Relaxed crystal structures

CaRe8Ru47 (P-6m2), relaxed in r2SCAN:
{"group": "P-6m2", "cell": {"a": 5.44, "c": 30.123}, "sites": [["Ca", "1a", 0, 0, 0], ["Ru", "3j", 0.4995, 0.5005, 0], ["Ru", "2h", "1/3", "2/3", 0.0707], ["Ru", "6n", 0.8282, 0.1718, 0.0755], ["Re", "2g", 0, 0, 0.1434], ["Ru", "6n", 0.4984, 0.5016, 0.1458], ["Re", "2h", "1/3", "2/3", 0.2155], ["Ru", "6n", 0.835, 0.165, 0.2158], ["Ru", "2g", 0, 0, 0.2867], ["Ru", "6n", 0.5009, 0.4991, 0.2872], ["Re", "2h", "1/3", "2/3", 0.3575], ["Ru", "6n", 0.8349, 0.1651, 0.3584], ["Re", "2g", 0, 0, 0.4292], ["Ru", "6n", 0.4983, 0.5017, 0.4287], ["Ru", "1d", "1/3", "2/3", 0.5], ["Ru", "3k", 0.8325, 0.1675, 0.5]]}

CaRe9Ru50 (P-62m), relaxed in r2SCAN:
{"group": "P-62m", "cell": {"a": 4.714, "c": 42.998}, "sites": [["Ca", "1a", 0, 0, 0], ["Ru", "2c", "1/3", "2/3", 0], ["Ru", "6i", 0.3493, 0, 0.0538], ["Re", "2e", 0, 0, 0.1015], ["Ru", "4h", "1/3", "2/3", 0.1028], ["Ru", "6i", 0.3341, 0, 0.1519], ["Re", "2e", 0, 0, 0.2017], ["Ru", "4h", "1/3", "2/3", 0.202], ["Ru", "6i", 0.334, 0, 0.2515], ["Re", "2e", 0, 0, 0.3011], ["Ru", "4h", "1/3", "2/3", 0.3012], ["Ru", "6i", 0.3342, 0, 0.3509], ["Re", "2e", 0, 0, 0.4005], ["Ru", "4h", "1/3", "2/3", 0.4006], ["Ru", "6i", 0.3344, 0, 0.4503], ["Re", "1b", 0, 0, 0.5], ["Ru", "2d", "1/3", "2/3", 0.5]]}

CaRe9Ru50 (P-62m), relaxed in PBEsol:
{"group": "P-62m", "cell": {"a": 4.691, "c": 42.848}, "sites": [["Ca", "1a", 0, 0, 0], ["Ru", "2c", "1/3", "2/3", 0], ["Ru", "6i", 0.3487, 0, 0.0535], ["Re", "2e", 0, 0, 0.1014], ["Ru", "4h", "1/3", "2/3", 0.1026], ["Ru", "6i", 0.3342, 0, 0.1517], ["Re", "2e", 0, 0, 0.2015], ["Ru", "4h", "1/3", "2/3", 0.2018], ["Ru", "6i", 0.3343, 0, 0.2513], ["Re", "2e", 0, 0, 0.301], ["Ru", "4h", "1/3", "2/3", 0.3011], ["Ru", "6i", 0.3344, 0, 0.3509], ["Re", "2e", 0, 0, 0.4005], ["Ru", "4h", "1/3", "2/3", 0.4005], ["Ru", "6i", 0.3346, 0, 0.4503], ["Re", "1b", 0, 0, 0.5], ["Ru", "2d", "1/3", "2/3", 0.5]]}

CaRe9Ru50 (Pm), relaxed in r2SCAN:
{"group": "Pm", "cell": {"a": 4.709, "b": 25.808, "c": 7.205, "beta": 109.09}, "sites": [["Ca", "1a", -0.0098, 0, -0.0001], ["Ru", "1a", 0.2041, 0, 0.4103], ["Ru", "1a", 0.3879, 0, 0.7884], ["Ru", "1a", 0.5984, 0, 0.2109], ["Ru", "1a", 0.7933, 0, 0.5897], ["Ru", "2c", 0.35, 0.0866, -0.0008], ["Ru", "2c", 0.5278, 0.0845, 0.3951], ["Ru", "2c", 0.7239, 0.0883, 0.7916], ["Ru", "2c", 0.933, 0.088, 0.2082], ["Ru", "2c", 0.1331, 0.0837, 0.6049], ["Re", "2c", 0.0014, 0.167, 0.0003], ["Ru", "2c", 0.205, 0.1684, 0.4043], ["Ru", "2c", 0.3955, 0.1688, 0.7979], ["Ru", "2c", 0.5973, 0.1688, 0.2014], ["Ru", "2c", 0.8009, 0.1686, 0.5963], ["Ru", "2c", 0.3325, 0.2504, -0.0008], ["Re", "2c", 0.5324, 0.2518, 0.3993], ["Ru", "2c", 0.7312, 0.251, 0.8007], ["Ru", "2c", 0.9372, 0.2506, 0.2021], ["Ru", "2c", 0.1364, 0.2508, 0.601], ["Re", "2c", 0.0004, 0.3339, 0.0011], ["Ru", "2c", 0.2019, 0.3341, 0.4012], ["Ru", "2c", 0.3957, 0.3343, 0.7997], ["Ru", "2c", 0.5963, 0.3342, 0.1984], ["Ru", "2c", 0.8031, 0.3343, 0.5996], ["Ru", "2c", 0.3308, 0.4169, -0.0011], ["Re", "2c", 0.5332, 0.4171, 0.399], ["Ru", "2c", 0.73, 0.4171, 0.801], ["Ru", "2c", 0.9374, 0.417, 0.2018], ["Ru", "2c", 0.1375, 0.417, 0.6009], ["Re", "1b", 0.0002, 0.5, 0.0011], ["Ru", "1b", 0.2022, 0.5, 0.4013], ["Ru", "1b", 0.3956, 0.5, 0.7993], ["Ru", "1b", 0.5962, 0.5, 0.1983], ["Ru", "1b", 0.803, 0.5, 0.5991]]}

CaMo4Ru45Os6 (P-6m2), relaxed in r2SCAN:
{"group": "P-6m2", "cell": {"a": 5.443, "c": 30.175}, "sites": [["Ca", "1a", 0, 0, 0], ["Ru", "3j", 0.4991, 0.5009, 0], ["Ru", "2h", "1/3", "2/3", 0.0707], ["Ru", "6n", 0.8277, 0.1723, 0.0754], ["Mo", "2g", 0, 0, 0.144], ["Ru", "6n", 0.4975, 0.5025, 0.1453], ["Os", "2h", "1/3", "2/3", 0.2153], ["Ru", "6n", 0.8311, 0.1689, 0.2161], ["Mo", "2g", 0, 0, 0.286], ["Ru", "6n", 0.4984, 0.5016, 0.2879], ["Os", "2h", "1/3", "2/3", 0.3576], ["Ru", "6n", 0.8326, 0.1674, 0.359], ["Os", "2g", 0, 0, 0.429], ["Ru", "6n", 0.4979, 0.5021, 0.4294], ["Ru", "1d", "1/3", "2/3", 0.5], ["Ru", "3k", 0.8333, 0.1667, 0.5]]}

CaW4Ru45Os6 (P-6m2), relaxed in r2SCAN:
{"group": "P-6m2", "cell": {"a": 5.444, "c": 30.203}, "sites": [["Ca", "1a", 0, 0, 0], ["Ru", "3j", 0.5, 0.5, 0], ["Os", "2h", "1/3", "2/3", 0.0703], ["Ru", "6n", 0.8283, 0.1717, 0.0757], ["W", "2g", 0, 0, 0.1447], ["Ru", "6n", 0.4974, 0.5026, 0.1455], ["Os", "2h", "1/3", "2/3", 0.2156], ["Ru", "6n", 0.8307, 0.1693, 0.2165], ["W", "2g", 0, 0, 0.2861], ["Ru", "6n", 0.4981, 0.5019, 0.2886], ["Os", "2h", "1/3", "2/3", 0.3583], ["Ru", "6n", 0.8334, 0.1666, 0.3593], ["Ru", "2g", 0, 0, 0.4292], ["Ru", "6n", 0.4988, 0.5012, 0.4297], ["Ru", "1d", "1/3", "2/3", 0.5], ["Ru", "3k", 0.8342, 0.1658, 0.5]]}

BaRu21 (P-62m), relaxed in r2SCAN:
{"group": "P-62m", "cell": {"a": 4.657, "c": 18.644}, "sites": [["Ba", "1a", 0, 0, 0], ["Ru", "6i", 0.3387, 0, 0.1591], ["Ru", "2e", 0, 0, 0.2701], ["Ru", "4h", "1/3", "2/3", 0.2705], ["Ru", "6i", 0.3331, 0, 0.3845], ["Ru", "1b", 0, 0, 0.5], ["Ru", "2d", "1/3", "2/3", 0.5]]}

CaTa2Re2Ru45Os6 (P-6m2), relaxed in r2SCAN:
{"group": "P-6m2", "cell": {"a": 5.444, "c": 30.29}, "sites": [["Ca", "1a", 0, 0, 0], ["Ru", "3j", 0.5048, 0.4952, 0], ["Ta", "2h", "1/3", "2/3", 0.0705], ["Ru", "6n", 0.8311, 0.1689, 0.0781], ["Os", "2g", 0, 0, 0.1453], ["Ru", "6n", 0.5005, 0.4995, 0.1485], ["Re", "2h", "1/3", "2/3", 0.2165], ["Ru", "6n", 0.8348, 0.1652, 0.2191], ["Os", "2g", 0, 0, 0.2885], ["Ru", "6n", 0.4992, 0.5008, 0.2892], ["Ru", "2h", "1/3", "2/3", 0.3587], ["Ru", "6n", 0.8333, 0.1667, 0.3597], ["Os", "2g", 0, 0, 0.4295], ["Ru", "6n", 0.4985, 0.5015, 0.4298], ["Ru", "1d", "1/3", "2/3", 0.5], ["Ru", "3k", 0.8333, 0.1667, 0.5]]}

CaW4Ru45Os6 (P3m1), relaxed in r2SCAN:
{"group": "P3m1", "cell": {"a": 5.444, "c": 30.193}, "sites": [["Ca", "1a", 0, 0, -0.0001], ["W", "1a", 0, 0, 0.2858], ["W", "1a", 0, 0, 0.5704], ["W", "1a", 0, 0, 0.7117], ["W", "1b", "1/3", "2/3", 0.7833], ["Ru", "1b", "1/3", "2/3", 0.3563], ["Ru", "1b", "1/3", "2/3", 0.4989], ["Ru", "1b", "1/3", "2/3", 0.6411], ["Ru", "3d", 0.4964, 0.5036, 0.4275], ["Ru", "3d", 0.497, 0.503, 0.1443], ["Ru", "3d", 0.497, 0.503, 0.5689], ["Ru", "3d", 0.4978, 0.5022, 0.286], ["Ru", "3d", 0.4985, 0.5015, 0.7116], ["Ru", "3d", 0.4985, 0.5015, 0.855], ["Ru", "3d", 0.5007, 0.4993, 0.999], ["Ru", "3d", 0.8289, 0.1711, 0.0752], ["Ru", "3d", 0.8318, 0.1682, 0.3574], ["Ru", "3d", 0.8312, 0.1688, 0.6402], ["Ru", "3d", 0.831, 0.169, 0.9241], ["Ru", "3d", 0.8323, 0.1677, 0.2146], ["Ru", "3d", 0.832, 0.168, 0.4978], ["Ru", "3d", 0.8335, 0.1665, 0.7837], ["Os", "1a", 0, 0, 0.1433], ["Os", "1a", 0, 0, 0.4277], ["Os", "1a", 0, 0, 0.8545], ["Os", "1b", "1/3", "2/3", 0.0684], ["Os", "1b", "1/3", "2/3", 0.2145], ["Os", "1b", "1/3", "2/3", 0.9285]]}
